Relaxed point defects in Ge2NaLi3CdTeSe6 (Cc)

Each is one defect in a periodic cell, named by the atoms that it adds and removes. Nearby atoms may have rearranged, and its site needn't be the most stable one. Unless it was free, the lattice is the bulk crystal's, which may come from another functional.

Ge in place of one Se atom (Cd4Ge9Li12Na4Se23Te4, charge -1, atomic moments summing to 0.5 μB), relaxed in r2SCAN+rVV10:
56
Lattice="-9.382 3.5057 0.1663 1.1663 0 -11.0111 0 -14.0228 0" pbc="T T T"
Se -4.705 -11.407 -10.454
Se -4.695 -4.518 -10.475
Se -0.738 -5.692 -10.387
Se -0.782 -12.659 -10.245
Ge -4.201 -2.242 -10.171
Ge -4.265 -9.123 -10.125
Cd -0.273 -8.216 -9.62
Cd -0.315 -1.201 -9.595
Te -6.369 -1.071 -9.2
Te -6.42 -8.018 -9.055
Se -2.615 -8.819 -8.449
Li -5.95 -5.198 -8.418
Se -2.602 -2.011 -8.447
Li -5.869 1.655 -8.443
Na -2.241 -4.866 -8.086
Na -2.183 -11.623 -7.924
Se -7.974 2.469 -7.46
Ge -8.277 -4.304 -7.17
Li -7.138 -9.397 -6.566
Se -4.438 -5.95 -6.573
Se -4.319 1.026 -6.609
Se 0.091 -5.814 -6.505
Li -6.946 -1.471 -6.416
Se 0.174 -11.581 -6.198
Li -3.414 -8.248 -6.084
Li -3.396 -1.259 -6.15
Ge 0.447 -2.55 -5.916
Ge 0.503 -9.336 -5.509
Se -5.242 -9.552 -4.902
Se -5.243 -2.46 -4.875
Se -1.293 -1.234 -4.862
Ge -4.922 -11.877 -4.659
Ge -4.912 -4.774 -4.636
Se -1.522 -8.76 -4.46
Cd -0.922 -12.771 -4.119
Cd -1.003 -6.206 -4.096
Te -7.089 1.198 -3.644
Te -7 -5.857 -3.452
Se -3.164 -5.068 -3.066
Se -3.297 -12.393 -3.005
Li -6.428 -8.559 -2.867
Li -6.388 -1.382 -2.845
Na -2.77 -2.267 -2.717
Na -2.984 -9.712 -2.26
Se -8.569 -2.31 -1.947
Se -8.611 -9.353 -1.831
Li -7.806 -4.559 -1.086
Li -7.77 2.379 -1.126
Se -4.812 -8.011 -1.039
Se -4.705 -1.076 -1.028
Li -4.003 -5.657 -0.774
Se -0.539 -2.411 -0.773
Se -0.523 -9.459 -0.729
Li -4.064 1.302 -0.624
Ge -0.009 -4.639 -0.239
Ge -0.012 -11.682 -0.116

Ge in place of one Se atom (Cd4Ge9Li12Na4Se23Te4, charge -3, atomic moments summing to 0.6 μB), relaxed in r2SCAN+rVV10:
56
Lattice="-9.382 3.5057 0.1663 1.1663 0 -11.0111 0 -14.0228 0" pbc="T T T"
Se -4.858 -11.406 -10.461
Se -0.804 -5.774 -10.479
Se -4.768 -4.461 -10.521
Se -0.842 -12.673 -10.209
Ge -4.419 -9.121 -10.124
Ge -4.222 -2.205 -10.099
Cd -0.284 -1.241 -9.608
Cd -0.266 -8.211 -9.469
Te -6.541 -7.971 -9.029
Te -6.205 -1.039 -8.927
Se -2.743 -8.813 -8.501
Li -5.82 -5.162 -8.363
Se -2.524 -2.105 -8.434
Li -5.808 1.624 -8.342
Na -2.03 -4.936 -8.085
Na -2.094 -11.508 -7.906
Se -7.976 2.364 -7.413
Ge -8.086 -4.331 -7.296
Li -7.192 -9.457 -6.613
Se -4.267 -5.917 -6.581
Se 0.288 -5.734 -6.562
Li -6.658 -2.277 -6.558
Se -4.169 1.187 -6.519
Se 0.178 -11.624 -6.164
Li -3.36 -1.201 -6.2
Li -3.467 -8.274 -6.138
Ge 0.393 -2.595 -5.825
Ge 0.534 -9.311 -5.695
Se -5.327 -9.452 -4.902
Se -5.06 -2.484 -4.751
Se -1.322 -1.185 -4.78
Ge -4.918 -11.762 -4.602
Se -1.502 -8.77 -4.62
Ge -4.824 -4.82 -4.612
Cd -0.916 -6.219 -4.257
Cd -1.038 -12.707 -4.087
Te -7.057 1.191 -3.632
Te -7.007 -5.851 -3.544
Se -3.12 -5.247 -3.039
Se -3.318 -12.103 -2.886
Li -6.576 -8.523 -2.898
Li -6.38 -1.417 -2.834
Na -2.779 -2.385 -2.665
Na -3.024 -9.354 -2.348
Se -8.57 -2.348 -2.122
Se -8.71 -9.316 -1.808
Li -7.878 -4.545 -1.162
Li -7.902 2.393 -1.166
Se -5.039 -7.965 -1.036
Se -4.706 -1.066 -0.987
Se -0.597 -2.402 -0.786
Se -0.632 -9.411 -0.73
Li -4.08 -5.667 -0.732
Li -4.14 1.334 -0.58
Ge -0.122 -11.615 -0.112
Ge -9.334 -1.196 -0.066

Ge in place of one Te atom (Cd4Ge9Li12Na4Se24Te3, charge -2), relaxed in r2SCAN+rVV10:
56
Lattice="-9.382 3.5057 0.1663 1.1663 0 -11.0111 0 -14.0228 0" pbc="T T T"
Se -4.623 -11.622 -10.598
Se -0.94 -12.594 -10.502
Se -4.734 -4.608 -10.261
Se -0.735 -5.775 -10.229
Ge -4.518 -9.288 -10.131
Ge -4.207 -2.313 -10.092
Cd -0.447 -8.392 -9.585
Cd -0.283 -0.962 -9.642
Ge -6.608 -8.462 -9.036
Te -6.373 -1.131 -9.045
Li -5.83 1.641 -8.572
Se -2.764 -8.948 -8.476
Se -2.532 -1.927 -8.454
Li -5.988 -5.792 -8.239
Na -2.289 -11.729 -8.144
Se -7.483 -10.597 -8.134
Na -2.142 -4.724 -7.959
Se -8.072 -4.675 -7.334
Li -7.258 -2.415 -6.589
Se -4.368 1.086 -6.61
Se -4.226 -5.972 -6.482
Li -7.107 -8.967 -6.322
Se 0 -11.486 -6.237
Li -3.427 -1.215 -6.176
Li -3.424 -8.344 -6.137
Se 0.073 -4.652 -6.135
Ge -8.595 1.226 -5.853
Ge 0.498 -9.285 -5.583
Se -5.3 -2.492 -4.966
Se -1.241 -1.344 -4.964
Se -5.216 -9.498 -4.803
Ge -4.914 -11.837 -4.639
Se -1.392 -8.314 -4.626
Ge -4.864 -4.771 -4.618
Cd -0.925 -12.896 -4.186
Cd -0.981 -5.731 -4.039
Te -7.027 1.15 -3.552
Te -7.02 -5.864 -3.538
Se -3.206 -12.205 -3.051
Se -3.272 -5.049 -2.886
Li -6.455 -1.502 -2.891
Li -6.458 -8.599 -2.786
Na -2.624 -2.269 -2.673
Na -2.867 -9.465 -2.393
Se -8.662 -9.405 -1.916
Se -8.596 -2.37 -1.815
Se -4.759 -1.317 -1.067
Li -7.798 2.368 -1.101
Se -4.885 -8.072 -0.969
Li -7.765 -4.628 -0.994
Li -4.15 1.107 -0.888
Se -0.463 -9.484 -0.68
Se -0.518 -2.485 -0.656
Li -4.067 -5.75 -0.576
Ge -0.003 -4.715 -0.09
Ge -9.354 -8.256 0.071

Ge in place of one Te atom (Cd4Ge9Li12Na4Se24Te3, charge -1, atomic moments summing to 0.4 μB), relaxed in r2SCAN+rVV10:
56
Lattice="-9.382 3.5057 0.1663 1.1663 0 -11.0111 0 -14.0228 0" pbc="T T T"
Se -4.677 -11.471 -10.462
Se -4.759 -4.583 -10.444
Se -0.761 -12.727 -10.33
Se -0.718 -5.775 -10.315
Ge -4.274 -2.299 -10.154
Ge -4.442 -9.097 -10.137
Cd -0.358 -8.366 -9.635
Cd -0.397 -1.19 -9.567
Te -6.391 -1.138 -9.087
Ge -6.467 -8.316 -8.988
Se -2.683 -8.771 -8.507
Se -2.652 -2.028 -8.454
Li -5.846 1.612 -8.44
Li -5.899 -5.57 -8.337
Na -2.296 -11.563 -8.217
Na -2.218 -4.813 -8.107
Se -8.033 -4.637 -7.362
Se -7.997 2.433 -7.368
Li -7.241 -9.277 -6.564
Li -7.236 -2.367 -6.623
Se -4.216 1.08 -6.618
Se -4.237 -5.978 -6.533
Se -0.014 -11.506 -6.248
Li -3.408 -8.333 -6.159
Se 0.053 -4.527 -6.247
Li -3.467 -1.278 -6.188
Ge 0.572 -2.291 -5.678
Ge 0.559 -9.304 -5.634
Se -5.283 -9.519 -4.955
Se -5.329 -2.493 -4.972
Se -1.336 -1.257 -4.81
Ge -4.851 -11.809 -4.71
Se -1.33 -8.274 -4.706
Ge -4.863 -4.777 -4.67
Cd -0.913 -12.726 -4.082
Cd -0.94 -5.707 -4.09
Te -6.991 -5.895 -3.576
Te -6.992 1.133 -3.608
Se -3.269 -12.206 -2.995
Se -3.235 -5.036 -2.969
Li -6.408 -8.606 -2.852
Li -6.393 -1.545 -2.87
Na -2.778 -9.443 -2.475
Na -2.72 -2.279 -2.538
Se -8.596 -9.381 -1.893
Se -8.572 -2.328 -1.874
Se -4.794 -8.075 -1.072
Li -7.842 -4.645 -1.099
Li -7.765 2.397 -1.087
Se -4.792 -1.121 -1.024
Se -0.478 -9.556 -0.702
Li -4.038 -5.748 -0.672
Se -0.493 -2.442 -0.662
Li -4.067 1.276 -0.656
Ge 0.001 -4.686 -0.14
Ge -9.232 -8.268 0.143

Ge in place of one Na atom (Cd4Ge9Li12Na3Se24Te4, charge +3), loosely relaxed in r2SCAN+rVV10:
56
Lattice="-9.382 3.5057 0.1663 1.1663 0 -11.0111 0 -14.0228 0" pbc="T T T"
Ge 1.109 -4.581 -10.911
Se -4.693 -11.446 -10.577
Se -4.89 -4.637 -10.584
Ge -4.292 -9.163 -10.26
Se -0.853 -12.698 -10.237
Ge -4.441 -2.415 -10.201
Se -0.971 -5.627 -9.859
Cd -0.357 -1.137 -9.558
Cd -0.407 -8.499 -9.52
Te -6.458 -8.229 -9.098
Te -6.366 -1.069 -8.951
Se -2.765 -8.763 -8.479
Li -5.798 -5.602 -8.476
Li -5.816 1.731 -8.503
Se -2.601 -2.279 -8.425
Na -2.284 -11.51 -8.073
Ge -1.904 -4.513 -7.851
Se -7.94 -4.662 -7.477
Se -7.993 2.401 -7.399
Se -3.778 -5.714 -6.796
Li -7.256 -2.418 -6.678
Se -4.235 1.015 -6.747
Li -7.201 -9.371 -6.513
Se 0.045 -11.523 -6.325
Se -0.052 -4.513 -6.246
Li -3.294 -8.37 -6.057
Li -3.455 -1.252 -6.133
Ge 0.539 -2.165 -5.68
Ge -8.692 -5.835 -5.583
Se -5.221 -9.642 -4.926
Se -5.409 -2.343 -4.943
Ge -4.84 -11.959 -4.786
Ge -4.695 -4.536 -4.764
Se -1.331 -1.171 -4.798
Se -1.145 -8.361 -4.643
Cd -0.894 -12.6 -4.135
Cd -1.001 -5.826 -3.982
Te -6.661 -6.058 -3.937
Te -7.034 1.003 -3.679
Se -3.304 -12.475 -3.065
Se -3.178 -4.823 -3
Li -6.354 -8.77 -2.813
Li -6.556 -1.702 -2.66
Na -2.937 -9.643 -2.602
Na -2.768 -2.034 -2.515
Se -8.646 -9.34 -1.87
Se -8.883 -2.427 -1.576
Li -7.925 -4.822 -1.266
Li -7.828 2.367 -1.152
Se -4.742 -7.998 -1.109
Se -4.868 -1.094 -0.897
Se -0.664 -9.53 -0.729
Li -4.059 -5.636 -0.683
Li -4.059 1.318 -0.679
Se -0.568 -2.433 -0.619
Ge -0.079 -11.731 -0.126

Ge in place of one Na atom (Cd4Ge9Li12Na3Se24Te4, charge +1), loosely relaxed in r2SCAN+rVV10:
56
Lattice="-9.382 3.5057 0.1663 1.1663 0 -11.0111 0 -14.0228 0" pbc="T T T"
Se -4.681 -11.484 -10.484
Se -4.734 -4.655 -10.47
Se -0.788 -12.783 -10.221
Ge -4.274 -9.188 -10.215
Se -0.639 -5.626 -10.212
Ge -4.267 -2.401 -10.149
Cd -0.36 -8.258 -9.58
Cd -0.327 -1.321 -9.636
Te -6.437 -8.185 -9.085
Te -6.331 -1.173 -9.092
Se -2.705 -8.761 -8.49
Li -5.854 -5.522 -8.358
Se -2.566 -2.295 -8.405
Li -5.829 1.574 -8.442
Na -2.231 -11.522 -8.076
Ge -2.164 -4.825 -8.021
Se -8.004 -4.635 -7.368
Se -8.01 2.361 -7.408
Se -4.195 1.046 -6.66
Li -7.252 -9.387 -6.571
Li -7.296 -2.348 -6.643
Se -4.175 -5.76 -6.495
Se -0.112 -4.516 -6.314
Se 0.042 -11.508 -6.235
Li -3.494 -8.23 -6.162
Li -3.491 -1.321 -6.16
Ge 0.503 -2.261 -5.707
Ge 0.567 -9.289 -5.645
Se -5.296 -9.556 -4.965
Se -5.412 -2.396 -4.912
Ge -4.864 -11.859 -4.755
Se -1.361 -8.289 -4.768
Se -1.36 -1.208 -4.815
Ge -4.907 -4.649 -4.578
Cd -0.944 -12.674 -4.095
Cd -1.045 -5.745 -4.093
Te -7.038 1.1 -3.676
Te -6.993 -5.886 -3.585
Se -3.316 -12.28 -3.01
Li -6.438 -8.605 -2.886
Se -3.258 -4.961 -2.913
Li -6.374 -1.529 -2.753
Na -2.863 -9.486 -2.591
Na -2.69 -2.225 -2.529
Se -8.639 -9.353 -1.852
Se -8.589 -2.402 -1.941
Se -4.807 -8.047 -1.106
Li -7.858 -4.697 -1.108
Li -7.736 2.411 -1.146
Se -4.715 -1.139 -0.921
Se -0.601 -9.51 -0.699
Se -0.406 -2.462 -0.739
Li -3.941 -5.759 -0.609
Li -4.033 1.288 -0.634
Ge -0.058 -11.73 -0.108
Ge -9.268 -1.189 -0.043

Ge in place of one Na atom (Cd4Ge9Li12Na3Se24Te4, charge +2, atomic moments summing to 0.7 μB), loosely relaxed in r2SCAN+rVV10:
56
Lattice="-9.382 3.5057 0.1663 1.1663 0 -11.0111 0 -14.0228 0" pbc="T T T"
Se -4.672 -11.457 -10.532
Se -4.814 -4.651 -10.515
Se -0.818 -12.745 -10.225
Ge -4.275 -9.167 -10.242
Ge -4.351 -2.412 -10.168
Se -0.789 -5.662 -10.104
Cd -0.372 -8.377 -9.553
Cd -0.338 -1.231 -9.581
Te -6.444 -8.208 -9.093
Te -6.359 -1.128 -9.021
Se -2.73 -8.745 -8.488
Li -5.819 1.642 -8.487
Li -5.827 -5.562 -8.404
Se -2.588 -2.302 -8.414
Na -2.259 -11.504 -8.075
Ge -2.016 -4.688 -7.932
Se -7.971 -4.652 -7.41
Se -7.989 2.379 -7.401
Li -7.286 -2.382 -6.665
Se -4.214 1.031 -6.706
Se -4.013 -5.745 -6.607
Li -7.213 -9.38 -6.535
Se 0.053 -11.513 -6.282
Se -0.082 -4.521 -6.274
Li -3.486 -1.294 -6.152
Li -3.405 -8.291 -6.117
Ge 0.527 -2.22 -5.696
Ge -8.763 -5.805 -5.517
Se -5.246 -9.603 -4.935
Se -5.429 -2.369 -4.937
Ge -4.853 -11.919 -4.768
Se -1.344 -1.191 -4.827
Se -1.28 -8.327 -4.714
Ge -4.819 -4.592 -4.653
Cd -0.904 -12.648 -4.124
Cd -1.043 -5.789 -4.032
Te -6.855 -5.963 -3.711
Te -7.038 1.057 -3.67
Se -3.302 -12.403 -3.045
Se -3.217 -4.836 -2.947
Li -6.392 -8.691 -2.847
Li -6.455 -1.615 -2.72
Na -2.907 -9.584 -2.611
Na -2.719 -2.06 -2.514
Se -8.638 -9.354 -1.859
Se -8.71 -2.401 -1.784
Li -7.885 -4.759 -1.183
Se -4.763 -8.022 -1.115
Li -7.781 2.385 -1.137
Se -4.809 -1.105 -0.901
Se -0.634 -9.527 -0.722
Li -4.019 -5.682 -0.677
Se -0.486 -2.446 -0.669
Li -4.036 1.305 -0.657
Ge -0.068 -11.735 -0.119
Ge -9.35 -1.139 0.098

Ge in place of one Li atom (Cd4Ge9Li11Na4Se24Te4, charge +3), loosely relaxed in r2SCAN+rVV10:
56
Lattice="-9.382 3.5057 0.1663 1.1663 0 -11.0111 0 -14.0228 0" pbc="T T T"
Se -0.588 -12.933 -10.545
Se -4.793 -11.618 -10.429
Se -4.565 -4.401 -10.421
Se -0.781 -5.74 -10.237
Ge -4.246 -2.076 -10.185
Ge -4.379 -9.368 -10.106
Cd -0.311 -8.242 -9.582
Cd -0.293 -1.418 -9.51
Te -6.357 -8.035 -9.076
Te -6.458 -1.191 -9.083
Se -2.652 -9.001 -8.565
Na -2.173 -11.857 -8.351
Li -5.762 -5.292 -8.409
Se -2.702 -1.566 -8.45
Li -5.876 1.447 -8.27
Na -2.308 -4.428 -8.135
Se -7.973 -4.68 -7.374
Se -7.997 2.402 -7.304
Li -7.255 -9.337 -6.671
Se -4.181 -6.04 -6.661
Li -7.272 -2.386 -6.554
Se -4.168 1.355 -6.415
Se 0.022 -11.617 -6.344
Se 0.023 -4.481 -6.319
Li -3.423 -8.362 -6.188
Li -3.543 -1.179 -6.083
Ge 0.48 -9.409 -5.781
Ge 0.548 -2.293 -5.626
Se -5.337 -2.644 -4.905
Se -1.294 -8.282 -4.831
Ge -4.711 -4.89 -4.762
Se -5.525 -9.429 -4.733
Se -1.374 -1.348 -4.665
Cd -1.218 -12.779 -4.356
Ge -4.931 -11.836 -4.422
Cd -0.84 -5.691 -4.183
Te -7 -5.877 -3.581
Te -7.041 1.001 -3.514
Se -3.208 -5.385 -3.037
Se -3.208 -11.934 -2.848
Ge -6.485 -8.357 -2.802
Li -6.414 -1.706 -2.8
Na -2.611 -9.191 -2.53
Na -2.884 -2.552 -2.502
Se -8.516 -9.321 -1.993
Se -8.634 -2.422 -1.87
Se -4.864 -8.112 -1.074
Se -4.798 -0.986 -1.104
Li -7.855 2.27 -1.097
Li -7.737 -4.563 -0.888
Se -0.434 -9.444 -0.7
Li -3.983 -5.585 -0.683
Se -0.593 -2.53 -0.71
Li -4.029 1.313 -0.629
Ge -0.035 -4.742 -0.152
Ge -9.32 -8.143 0.051

Ge in place of one Li atom (Cd4Ge9Li11Na4Se24Te4, charge +1), relaxed in r2SCAN+rVV10:
56
Lattice="-9.382 3.5057 0.1663 1.1663 0 -11.0111 0 -14.0228 0" pbc="T T T"
Ge 0.943 -11.653 -10.957
Se -4.824 -11.543 -10.497
Se -4.736 -4.522 -10.494
Ge -4.448 -9.264 -10.275
Se -0.783 -5.7 -10.305
Ge -4.275 -2.235 -10.185
Se -0.908 -12.703 -10.03
Cd -0.343 -8.204 -9.59
Cd -0.416 -1.277 -9.567
Te -6.454 -8.064 -9.086
Te -6.422 -1.157 -9.089
Se -2.753 -8.775 -8.691
Li -5.831 -5.371 -8.398
Se -2.697 -1.966 -8.447
Li -5.844 1.509 -8.363
Na -2.204 -4.71 -8.056
Na -2.238 -11.46 -7.846
Se -8.008 -4.648 -7.36
Se -8.002 2.386 -7.39
Li -7.084 -9.408 -6.643
Se -4.266 -5.981 -6.579
Li -7.179 -2.376 -6.58
Se -4.181 0.96 -6.589
Li -3.164 -8.178 -6.294
Se 0.175 -11.602 -6.17
Se 0.115 -4.516 -6.246
Li -3.425 -1.379 -6.117
Ge -8.755 -5.851 -5.481
Ge -8.779 1.224 -5.501
Se -4.955 -9.544 -5.209
Se -5.299 -2.567 -4.876
Ge -4.76 -11.851 -4.724
Se -1.219 -8.281 -4.736
Ge -4.758 -4.831 -4.657
Se -1.304 -1.309 -4.732
Cd -0.927 -12.788 -4.075
Cd -0.813 -5.696 -4.097
Te -6.966 1.266 -3.598
Te -6.961 -5.881 -3.519
Ge -6.627 -8.701 -3.124
Se -3.23 -12.185 -2.957
Se -3.164 -5.227 -2.981
Li -6.4 -1.451 -2.827
Na -2.808 -9.399 -2.661
Na -2.849 -2.418 -2.562
Se -8.551 -2.33 -1.839
Se -8.779 -9.319 -1.655
Se -4.967 -8.132 -1.256
Li -7.911 2.376 -1.095
Li -7.915 -4.63 -0.98
Se -4.761 -1.04 -1.023
Se -0.652 -9.466 -0.692
Li -4.071 -5.724 -0.697
Se -0.587 -2.457 -0.705
Li -4.038 1.317 -0.592
Ge -0.022 -4.672 -0.139

Ge in place of one Li atom (Cd4Ge9Li11Na4Se24Te4, charge +2, atomic moments summing to 0.7 μB), relaxed in r2SCAN+rVV10:
56
Lattice="-9.382 3.5057 0.1663 1.1663 0 -11.0111 0 -14.0228 0" pbc="T T T"
Se -4.779 -11.597 -10.465
Se -0.681 -12.849 -10.368
Se -4.637 -4.455 -10.422
Se -0.793 -5.714 -10.248
Ge -4.265 -2.141 -10.186
Ge -4.362 -9.341 -10.135
Cd -0.359 -8.23 -9.574
Cd -0.304 -1.384 -9.561
Te -6.379 -8.077 -9.079
Te -6.45 -1.168 -9.094
Se -2.678 -8.984 -8.536
Se -2.683 -1.698 -8.478
Li -5.825 -5.353 -8.399
Li -5.852 1.48 -8.326
Na -2.173 -11.792 -8.156
Na -2.293 -4.514 -8.092
Se -8.003 -4.626 -7.379
Se -7.993 2.377 -7.342
Li -7.215 -9.378 -6.657
Se -4.25 -5.993 -6.609
Li -7.225 -2.35 -6.568
Se -4.179 1.089 -6.507
Se 0.101 -11.57 -6.252
Se 0.043 -4.507 -6.281
Li -3.458 -8.317 -6.215
Li -3.399 -1.297 -6.099
Ge 0.509 -9.326 -5.729
Ge 0.593 -2.311 -5.636
Se -5.344 -9.557 -4.918
Se -5.272 -2.538 -4.934
Se -1.349 -8.263 -4.843
Ge -4.785 -4.813 -4.721
Se -1.298 -1.324 -4.67
Ge -4.843 -11.898 -4.571
Cd -1.009 -12.773 -4.197
Cd -0.892 -5.698 -4.149
Te -7.075 -5.655 -3.557
Te -6.99 1.056 -3.548
Se -3.249 -5.3 -3.011
Se -3.187 -12.04 -2.912
Ge -6.478 -8.337 -2.901
Li -6.448 -1.645 -2.851
Na -2.685 -9.268 -2.574
Na -2.879 -2.488 -2.541
Se -8.559 -9.336 -1.88
Se -8.642 -2.41 -1.861
Se -4.845 -8.103 -1.061
Se -4.825 -1.032 -1.097
Li -7.839 2.294 -1.12
Li -7.817 -4.567 -0.872
Se -0.509 -9.456 -0.686
Li -4.023 -5.633 -0.664
Se -0.58 -2.507 -0.743
Li -4.023 1.28 -0.652
Ge -0.042 -4.719 -0.154
Ge -0.003 -11.659 -0.076

Ge in place of one Cd atom (Cd3Ge9Li12Na4Se24Te4, charge +2), loosely relaxed in r2SCAN+rVV10:
56
Lattice="-9.382 3.5057 0.1663 1.1663 0 -11.0111 0 -14.0228 0" pbc="T T T"
Ge 1.148 -11.731 -10.989
Se -4.697 -11.479 -10.484
Se -4.636 -4.483 -10.524
Ge -4.252 -9.203 -10.317
Se -0.723 -12.813 -10.182
Se -0.694 -5.954 -10.18
Ge -4.209 -2.192 -10.212
Ge -0.339 -8.212 -9.478
Cd -0.312 -1.362 -9.495
Te -6.348 -1.127 -9.08
Te -6.307 -8.098 -9.042
Se -2.447 -8.907 -8.611
Li -5.823 -5.363 -8.516
Se -2.668 -1.855 -8.455
Li -5.82 1.608 -8.355
Na -2.274 -11.79 -8.046
Na -2.287 -4.621 -8.028
Se -8.109 -4.7 -7.505
Se -7.975 2.4 -7.33
Li -7.196 -9.36 -6.557
Se -4.337 -5.959 -6.624
Li -7.265 -2.334 -6.646
Se -4.267 0.989 -6.526
Se 0.051 -4.493 -6.268
Se 0.019 -11.587 -6.249
Li -3.386 -8.236 -6.176
Li -3.453 -1.339 -6.112
Ge 0.492 -9.385 -5.641
Ge 0.594 -2.283 -5.625
Se -5.225 -9.518 -5.008
Se -5.365 -2.536 -4.982
Se -1.315 -8.231 -4.771
Ge -4.857 -11.813 -4.661
Ge -4.887 -4.804 -4.702
Se -1.327 -1.296 -4.734
Cd -0.985 -12.773 -4.092
Cd -0.906 -5.638 -4.123
Te -7.033 -5.916 -3.627
Te -7.017 1.187 -3.532
Se -3.244 -12.114 -2.954
Li -6.429 -8.621 -2.955
Se -3.255 -5.185 -3.03
Li -6.426 -1.528 -2.879
Na -2.854 -9.341 -2.649
Na -2.874 -2.394 -2.595
Se -8.593 -2.428 -1.875
Se -8.648 -9.201 -1.805
Se -4.811 -7.999 -1.149
Li -7.786 -4.671 -1.086
Se -4.795 -0.998 -1.076
Li -7.95 2.408 -1.046
Li -3.982 -5.714 -0.683
Se -0.664 -2.646 -0.65
Li -3.971 1.312 -0.634
Se -0.668 -9.372 -0.403
Ge -9.274 -1.292 0.044

Ge in place of one Cd atom (Cd3Ge9Li12Na4Se24Te4, charge +1, atomic moments summing to 0.7 μB), relaxed in r2SCAN+rVV10:
56
Lattice="-9.382 3.5057 0.1663 1.1663 0 -11.0111 0 -14.0228 0" pbc="T T T"
Se -4.712 -11.503 -10.462
Se -4.67 -4.488 -10.487
Se -0.732 -12.758 -10.228
Ge -4.279 -9.217 -10.244
Se -0.718 -5.867 -10.225
Ge -4.239 -2.195 -10.198
Ge -0.337 -8.255 -9.533
Cd -0.333 -1.295 -9.54
Te -6.379 -8.111 -9.083
Te -6.384 -1.125 -9.086
Se -2.59 -8.863 -8.545
Se -2.669 -1.863 -8.462
Li -5.845 -5.395 -8.447
Li -5.828 1.588 -8.357
Na -2.249 -11.701 -8.051
Na -2.269 -4.641 -8.057
Se -8.057 -4.652 -7.39
Se -7.991 2.398 -7.346
Li -7.208 -9.352 -6.579
Se -4.296 -5.962 -6.591
Li -7.235 -2.338 -6.611
Se -4.237 1.011 -6.542
Se 0.057 -4.5 -6.262
Se 0.042 -11.557 -6.229
Li -3.407 -8.261 -6.153
Li -3.46 -1.335 -6.125
Ge 0.544 -9.348 -5.618
Ge 0.584 -2.285 -5.637
Se -5.255 -9.524 -4.987
Se -5.339 -2.537 -4.946
Se -1.314 -8.251 -4.754
Se -1.334 -1.29 -4.751
Ge -4.853 -11.816 -4.67
Ge -4.872 -4.815 -4.672
Cd -0.959 -12.763 -4.096
Cd -0.909 -5.677 -4.124
Te -7.002 -5.93 -3.571
Te -7.006 1.16 -3.556
Se -3.244 -12.13 -2.964
Se -3.237 -5.18 -2.998
Li -6.42 -8.632 -2.915
Li -6.428 -1.535 -2.866
Na -2.849 -9.351 -2.622
Na -2.863 -2.389 -2.589
Se -8.597 -2.391 -1.868
Se -8.617 -9.34 -1.846
Se -4.821 -8.039 -1.103
Li -7.781 -4.655 -1.1
Se -4.798 -1.016 -1.067
Li -7.884 2.366 -1.054
Li -4.008 -5.725 -0.667
Se -0.613 -2.559 -0.681
Se -0.578 -9.451 -0.648
Li -3.996 1.314 -0.636
Ge -0.013 -11.721 -0.099
Ge -9.338 -1.244 0.036
